Relaxed structures: Pt(001) on Ta2O5(110) (B-type pentoxide structure)

The metal film is strained to fit the substrate, and the learned potential PET-MAD placed it. DFT then relaxed the substrate's upper half and the film's two nearest planes, with the rest of the film rigid.

The substrate's slab alone (40 O and 16 Ta atoms), relaxed in r2SCAN+rVV10:
56
Lattice="3.9437 6.6522 0 -7.0807 6.6522 0 0 0 27.6026" pbc="T T F"
O -0.274 4.627 5.5
O -1.843 11.279 5.5
O 0.276 0.993 5.628
O -1.292 7.646 5.628
Ta 0.214 2.833 6.097
Ta -1.355 9.485 6.097
O -4.357 7.229 6.55
O 1.156 7.229 6.55
Ta -6.005 6.116 6.748
Ta -0.492 6.116 6.748
O -5.182 9.727 6.663
O 0.33 9.727 6.663
O -0.954 2.713 7.479
O -2.522 9.365 7.479
O -2.007 5.5 7.644
O -3.576 12.152 7.644
Ta -4.186 8.483 7.968
Ta 1.326 8.483 7.968
O -4.816 5.204 8.106
O 0.696 5.204 8.106
O -5.989 7.617 8.439
O -0.476 7.617 8.439
O -3.198 7.279 9.082
O 2.314 7.279 9.082
O -2.947 3.295 9.241
Ta -3.31 5.169 9.203
Ta 2.202 5.169 9.203
O -4.515 9.947 9.241
Ta 0.146 1.119 10.227
O -0.124 2.958 10.177
O -1.505 5.627 10.222
Ta -1.423 7.771 10.227
O -1.692 9.61 10.177
O -3.074 12.279 10.222
O -4.231 5.306 10.94
O 1.281 5.306 10.94
O -5.398 7.715 11.292
O 0.114 7.715 11.292
Ta -0.528 4.467 11.387
Ta -2.097 11.119 11.387
O -2.689 7.407 11.743
O 2.823 7.407 11.743
O -2.182 3.564 11.882
O -3.75 10.216 11.882
Ta -4.228 6.796 12.632
Ta 1.285 6.796 12.632
O 0.467 3.209 12.716
O -1.101 9.861 12.716
O -5.882 5.695 12.822
O -0.37 5.695 12.822
Ta -3.355 3.432 13.263
Ta -4.924 10.085 13.263
O -3.425 5.272 13.744
O 2.087 5.272 13.744
O -4.438 8.29 13.87
O 1.074 8.29 13.87

The strained film alone (40 Pt atoms), relaxed in r2SCAN+rVV10:
40
Lattice="3.9437 6.6522 0 -7.0807 6.6522 0 0 0 27.6026" pbc="T T F"
Pt 1.03 2.04 15.771
Pt -2.197 4.035 15.771
Pt 0.402 4.701 15.771
Pt 3.002 5.366 15.771
Pt -5.424 6.031 15.771
Pt -2.825 6.696 15.771
Pt -0.225 7.362 15.771
Pt 2.374 8.027 15.771
Pt -3.452 9.357 15.771
Pt -0.853 10.023 15.771
Pt 0.044 0.379 17.759
Pt -0.583 3.04 17.759
Pt 2.016 3.705 17.759
Pt -3.81 5.036 17.759
Pt -1.211 5.701 17.759
Pt 1.388 6.366 17.759
Pt -4.438 7.697 17.759
Pt -1.838 8.362 17.759
Pt 0.761 9.027 17.759
Pt -2.466 11.023 17.759
Pt 1.03 2.046 19.775
Pt -2.196 4.041 19.775
Pt 0.403 4.707 19.775
Pt 3.002 5.372 19.775
Pt -5.423 6.037 19.775
Pt -2.824 6.702 19.775
Pt -0.224 7.367 19.775
Pt 2.375 8.033 19.775
Pt -3.451 9.363 19.775
Pt -0.852 10.028 19.775
Pt 0.045 0.383 21.738
Pt -0.583 3.043 21.738
Pt 2.016 3.709 21.738
Pt -3.809 5.039 21.738
Pt -1.21 5.704 21.738
Pt 1.389 6.37 21.738
Pt -4.437 7.7 21.738
Pt -1.838 8.365 21.738
Pt 0.762 9.03 21.738
Pt -2.465 11.026 21.738
